Relaxed surfaces of NaNiVO4 (R-3)

Miller indices refer to the conventional cell with roughly a = 5.0 Å, c = 26.4 Å. A slab's termination, or an adsorbate's site, needn't be the most stable one. Unless it was free, the lattice is the bulk crystal's, which may come from another functional.

A (0001) slab (4 Na, 4 Ni, 16 O and 4 V atoms), relaxed in r2SCAN+U:
28
Lattice="5.0072 0 0 -2.5036 4.3364 0 0 0 30.3063" pbc="T T F"
O 0 0 7.42
Na 2.504 1.445 7.817
V 0 0 9.071
O 1.66 0.044 9.607
O 4.139 1.416 9.607
O 1.712 2.877 9.607
Ni 0 2.891 10.735
Ni 2.504 1.445 10.872
O 0.787 1.452 11.991
O -1.64 2.929 11.991
O 0.852 4.292 11.991
V 0 0 12.535
Na 0 2.891 13.866
O 0 0 14.196
O 0 2.891 16.111
Na 0 0 16.44
V 0 2.891 17.772
O -0.787 1.439 18.316
O 1.651 2.935 18.316
O -0.864 4.299 18.316
Ni 2.504 1.445 19.435
Ni 0 0 19.571
O 3.295 0.014 20.699
O 0.869 1.475 20.699
O 3.347 2.847 20.699
V 0 2.891 21.236
Na 2.504 1.445 22.489
O 0 2.891 22.886
